Relaxed structures: Ibam Na3AgO2(110) on I-42m Cu2CdSiTe4(001)

2 cells of Na3AgO2(110) on 2 of Cu2CdSiTe4(001), with [001] along [100]; the film is strained by +4.9% and +1.6% in the plane and −1.8% along its normal. The learned potential PET-MAD placed the film on the substrate, for up to three pairs of terminations. DFT then relaxed up to 6 Å on each side of the interface, with the rest of the substrate held and the rest of the film rigid, and the same atoms of each slab alone.

The interface (20 Ag, 8 Cd, 16 Cu, 60 Na, 40 O, 8 Si and 32 Te atoms), relaxed in r2SCAN+rVV10:
184
Lattice="6.1193 0 0 0 12.2386 0 0 0 60.48" pbc="T T F"
Cu 3.054 0.032 7.013
Te 4.938 1.543 7.02
Te 1.202 4.6 7.017
Cu 3.054 6.151 7.013
Te 4.938 7.663 7.02
Te 1.202 10.719 7.017
Cd 3.054 3.055 8.557
Cd 3.054 9.174 8.557
Si 6.117 0.001 8.653
Si 6.117 6.121 8.653
Te 1.423 1.406 10.226
Te 4.691 4.713 10.221
Te 1.423 7.525 10.226
Te 4.691 10.832 10.221
Cu 3.06 0 11.575
Cu 0 3.06 11.575
Cu 3.06 6.119 11.575
Cu 0 9.179 11.575
Te 4.465 1.655 12.931
Te 1.655 4.465 12.931
Te 4.465 7.774 12.931
Te 1.655 10.584 12.931
Cd 0 0 14.522
Si 3.06 3.06 14.522
Cd 0 6.119 14.522
Si 3.06 9.179 14.522
Te 1.655 1.655 16.113
Te 4.465 4.465 16.113
Te 1.655 7.774 16.113
Te 4.465 10.584 16.113
Cu 3.06 0 17.469
Cu 0 3.06 17.469
Cu 3.06 6.119 17.469
Cu 0 9.179 17.469
Te 4.714 1.405 18.825
Te 1.405 4.714 18.825
Te 4.714 7.524 18.825
Te 1.405 10.834 18.825
Si 0 0 20.416
Cd 3.06 3.06 20.416
Si 0 6.119 20.416
Cd 3.06 9.179 20.416
Te 1.405 1.405 22.007
Te 4.714 4.714 22.007
Te 1.405 7.524 22.007
Te 4.714 10.834 22.007
Cu 3.06 0 23.363
Cu 0 3.06 23.363
Cu 3.06 6.119 23.363
Cu 0 9.179 23.363
Te 4.468 1.657 24.736
Te 1.604 4.476 24.684
Te 4.502 7.742 24.682
Te 1.711 10.563 24.718
Cd 0.073 0.008 26.296
Si 3.026 3.102 26.269
Cd 6.115 6.111 26.342
Si 3.158 9.149 26.297
Te 4.168 4.657 27.849
Te 1.66 1.696 27.941
Te 1.676 7.849 27.851
Te 4.573 10.582 27.88
Cu 6.045 3.275 28.738
Cu 0.647 10.061 28.985
Na 1.35 5.503 29.878
Na 3.332 11.992 30.11
O 1.863 10.207 30.391
O 5.884 3.915 30.524
Na 3.368 8.48 30.851
Na 0.683 1.989 31.125
Na 3.949 2.666 31.055
Na 0.542 8.437 31.182
O 4.924 0.643 31.627
O 1.989 6.732 31.701
Ag 5.036 10.86 32.152
Ag 2.141 4.721 32.337
Ag 5.338 4.786 32.317
Ag 1.851 10.913 32.328
O 5.038 8.85 32.749
O 2.118 2.695 32.851
Na 3.579 7.108 33.336
Na 0.383 0.966 33.444
Na 3.488 0.971 33.387
Na 0.5 7.11 33.447
O 5.076 5.466 34.255
O 1.961 11.557 34.273
Na 3.6 3.54 34.633
Na 3.518 9.661 34.595
Na 0.534 3.527 34.653
Na 0.444 9.665 34.653
O 5.066 1.664 35.065
O 2.011 7.804 35.056
Na 0.481 6.107 35.893
Na 3.529 6.108 35.894
Na 0.469 12.227 35.894
Na 3.541 12.227 35.893
O 2.006 4.316 36.363
O 5.065 10.435 36.363
Ag 2.004 2.331 37.027
Ag 5.065 2.334 37.025
Ag 2.006 8.453 37.025
Ag 5.064 8.45 37.027
O 2.005 0.346 37.687
O 5.064 6.465 37.687
Na 0.47 4.674 38.157
Na 3.54 4.674 38.157
Na 0.48 10.793 38.157
Na 3.53 10.793 38.157
O 5.066 2.992 38.99
O 2.007 9.111 38.99
Na 0.476 1.104 39.397
Na 3.535 1.103 39.396
Na 0.475 7.222 39.396
Na 3.535 7.224 39.397
O 2.004 5.335 39.804
O 5.063 11.455 39.804
Na 0.481 3.652 40.635
Na 3.529 3.653 40.636
Na 0.469 9.772 40.636
Na 3.541 9.772 40.635
O 2.006 1.861 41.105
O 5.065 7.98 41.105
Ag 2.006 5.998 41.766
Ag 5.064 5.995 41.769
Ag 2.004 12.114 41.769
Ag 5.065 12.118 41.766
O 5.064 4.01 42.429
O 2.005 10.129 42.429
Na 0.47 2.219 42.898
Na 3.54 2.219 42.899
Na 0.48 8.338 42.899
Na 3.53 8.338 42.898
O 5.066 0.537 43.731
O 2.007 6.656 43.731
Na 0.475 4.767 44.138
Na 3.535 4.769 44.139
Na 0.476 10.888 44.139
Na 3.535 10.887 44.138
O 2.004 2.88 44.545
O 5.063 9 44.545
Na 0.481 1.198 45.376
Na 3.529 1.198 45.377
Na 0.469 7.317 45.377
Na 3.541 7.317 45.376
O 5.065 5.525 45.846
O 2.006 11.644 45.846
Ag 2.006 3.543 46.508
Ag 5.064 3.54 46.51
Ag 2.004 9.659 46.51
Ag 5.065 9.663 46.508
O 5.064 1.555 47.17
O 2.005 7.674 47.17
Na 0.48 5.883 47.64
Na 3.53 5.883 47.64
Na 0.47 12.003 47.64
Na 3.54 12.003 47.64
O 1.998 4.201 48.471
O 5.058 10.32 48.471
Na 0.46 2.33 48.884
Na 3.508 2.323 48.881
Na 0.448 8.442 48.881
Na 3.52 8.449 48.884
O 2.023 0.408 49.231
O 5.083 6.527 49.231
Na 0.489 4.91 50.123
Na 3.562 4.877 50.12
Na 0.502 10.996 50.12
Na 3.549 11.029 50.123
O 5.008 3.157 50.724
O 1.948 9.276 50.724
Ag 1.912 1.098 51.177
Ag 4.972 7.218 51.177
Ag 5.005 1.129 51.266
Ag 1.946 7.249 51.266
O 2.108 5.248 51.889
O 5.168 11.367 51.889
Na 3.295 3.284 52.403
Na 0.235 9.403 52.403
Na 0.499 3.641 52.451
Na 3.559 9.76 52.451
O 1.688 1.871 53.043
O 4.747 7.99 53.043
Na 0.258 0.289 53.502
Na 3.318 6.408 53.502

The strained slab of Ibam Na3AgO2(110) alone (20 Ag, 60 Na and 40 O atoms), relaxed in r2SCAN+rVV10:
120
Lattice="6.1193 0 0 0 12.2386 0 0 0 38.4" pbc="T T F"
Na 0.649 5.622 7.47
Na 3.706 11.742 7.471
O 5.35 4.023 7.89
O 2.288 10.143 7.888
Na 0.441 2.274 8.497
Na 3.77 2.596 8.542
Na 3.497 8.394 8.5
Na 0.712 8.714 8.544
O 4.961 0.646 9.03
O 1.905 6.762 9.03
Ag 2.067 4.755 9.667
Ag 5.124 10.873 9.67
Ag 5.142 4.785 9.769
Ag 2.079 10.905 9.769
O 2.051 2.722 10.199
O 5.11 8.842 10.202
Na 0.454 0.964 10.813
Na 3.509 1.008 10.822
Na 0.453 7.123 10.82
Na 3.521 7.082 10.82
O 5.044 5.468 11.714
O 1.983 11.589 11.712
Na 3.551 9.667 12.048
Na 0.492 3.545 12.051
Na 3.559 3.56 12.067
Na 0.497 9.675 12.067
O 5.071 1.68 12.472
O 2.012 7.797 12.472
Na 0.481 6.114 13.309
Na 3.529 6.114 13.31
Na 0.469 12.234 13.31
Na 3.541 12.233 13.309
O 2.005 4.322 13.779
O 5.065 10.442 13.779
Ag 2.004 2.338 14.443
Ag 5.065 2.341 14.441
Ag 2.005 8.46 14.441
Ag 5.063 8.457 14.443
O 2.004 0.352 15.103
O 5.064 6.472 15.103
Na 0.47 4.681 15.572
Na 3.54 4.681 15.573
Na 0.48 10.8 15.573
Na 3.53 10.8 15.572
O 5.066 2.999 16.405
O 2.006 9.118 16.405
Na 0.475 1.111 16.813
Na 3.535 1.11 16.812
Na 0.475 7.229 16.812
Na 3.535 7.23 16.813
O 2.003 5.342 17.219
O 5.063 11.461 17.219
Na 0.481 3.659 18.05
Na 3.529 3.659 18.051
Na 0.469 9.779 18.051
Na 3.541 9.778 18.05
O 2.005 1.867 18.52
O 5.065 7.987 18.52
Ag 2.005 6.005 19.182
Ag 5.063 6.002 19.184
Ag 2.004 12.121 19.184
Ag 5.065 12.124 19.182
O 5.064 4.017 19.845
O 2.004 10.136 19.845
Na 0.47 2.226 20.314
Na 3.54 2.226 20.314
Na 0.48 8.345 20.314
Na 3.53 8.345 20.314
O 5.066 0.544 21.147
O 2.006 6.663 21.147
Na 0.475 4.774 21.553
Na 3.535 4.775 21.554
Na 0.475 10.895 21.554
Na 3.535 10.893 21.553
O 2.003 2.887 21.961
O 5.063 9.006 21.961
Na 0.481 1.204 22.792
Na 3.529 1.205 22.793
Na 0.469 7.324 22.793
Na 3.541 7.323 22.792
O 5.065 5.532 23.262
O 2.005 11.651 23.262
Ag 5.063 3.547 23.926
Ag 2.005 3.55 23.923
Ag 2.004 9.666 23.926
Ag 5.065 9.669 23.923
O 5.064 1.562 24.586
O 2.004 7.681 24.586
Na 0.48 5.89 25.056
Na 3.53 5.89 25.055
Na 0.47 12.009 25.055
Na 3.54 12.009 25.056
O 1.998 4.207 25.887
O 5.058 10.327 25.887
Na 0.46 2.337 26.3
Na 3.508 2.33 26.297
Na 0.448 8.449 26.297
Na 3.519 8.456 26.3
O 2.023 0.415 26.647
O 5.083 6.534 26.647
Na 0.489 4.916 27.538
Na 3.562 4.883 27.536
Na 0.502 11.003 27.536
Na 3.548 11.036 27.538
O 5.007 3.163 28.14
O 1.948 9.283 28.14
Ag 1.912 1.105 28.592
Ag 4.972 7.224 28.592
Ag 5.005 1.136 28.682
Ag 1.945 7.255 28.682
O 2.108 5.254 29.305
O 5.167 11.374 29.305
Na 3.295 3.291 29.819
Na 0.235 9.41 29.819
Na 0.499 3.647 29.867
Na 3.559 9.767 29.867
O 1.687 1.878 30.459
O 4.747 7.997 30.459
Na 0.258 0.295 30.918
Na 3.318 6.415 30.918
